Relaxed crystal structures

Yb2O3 (C2/m), relaxed in r2SCAN+rVV10:
{"group": "C2/m", "cell": {"a": 13.552, "b": 3.427, "c": 8.415, "beta": 99.8}, "sites": [["Yb", "4i", 0.1362, 0.5, 0.4875], ["Yb", "4i", 0.1883, 0.5, 0.1358], ["Yb", "4i", 0.4667, 0.5, 0.1876], ["O", "4i", 0.128, 0, 0.2839], ["O", "4i", 0.3255, 0.5, 0.0303], ["O", "4i", 0.2935, 0.5, 0.3743], ["O", "4i", 0.4713, 0, 0.3435], ["O", "2b", 0, 0.5, 0]]}

YbBr3 (R-3), relaxed in r2SCAN+rVV10:
{"group": "R-3", "cell": {"a": 6.994, "c": 18.482}, "sites": [["Yb", "6c", 0, 0, 0.3334], ["Br", "18f", 0.656, 0.0004, 0.083]]}

Yb2O3 (R-3c), relaxed in r2SCAN+rVV10:
{"group": "R-3c", "cell": {"a": 5.668, "c": 14.684}, "sites": [["Yb", "12c", 0, 0, 0.3584], ["O", "18e", 0.2941, 0, 0.25]]}

Yb3O4Br (Cmcm), relaxed in r2SCAN+rVV10:
{"group": "Cmcm", "cell": {"a": 3.694, "b": 12.294, "c": 10.47}, "sites": [["Yb", "4c", 0, 0.5685, 0.25], ["Yb", "8f", 0, 0.1361, 0.9725], ["O", "8f", 0, 0.0208, 0.1282], ["O", "8f", 0, 0.6797, 0.0699], ["Br", "4c", 0, 0.3264, 0.25]]}

Yb3O4Br (Cmcm), relaxed in r2SCAN+rVV10:
{"group": "Cmcm", "cell": {"a": 3.974, "b": 11.498, "c": 11.325}, "sites": [["Yb", "4c", 0, 0.3795, 0.25], ["Yb", "8f", 0, 0.6829, 0.1021], ["O", "8f", 0, 0.2693, 0.0894], ["O", "4c", 0, 0.5653, 0.25], ["O", "4c", 0, 0.8072, 0.25], ["Br", "4a", 0, 0, 0]]}

YbOBr (Pmmn), relaxed in r2SCAN+D4:
{"group": "Pmmn", "origin": 2, "cell": {"a": 4.1, "b": 3.75, "c": 8.955}, "sites": [["Yb", "2b", 0.25, 0.75, 0.1135], ["O", "2a", 0.25, 0.25, 0.9749], ["Br", "2a", 0.25, 0.25, 0.3413]]}

Yb2O3 (P-3m1), relaxed in r2SCAN+D4:
{"group": "P-3m1", "cell": {"a": 3.587, "c": 5.689}, "sites": [["Yb", "2d", "1/3", "2/3", 0.2469], ["O", "2d", "1/3", "2/3", 0.6477], ["O", "1a", 0, 0, 0]]}

Yb2O3 (Pmma), relaxed in r2SCAN+rVV10:
{"group": "Pmma", "cell": {"a": 7.434, "b": 3.522, "c": 5.347}, "sites": [["Yb", "2a", 0, 0, 0], ["Yb", "2f", 0.25, 0.5, 0.4503], ["O", "2e", 0.25, 0, 0.2227], ["O", "4j", 0.9494, 0.5, 0.2518]]}
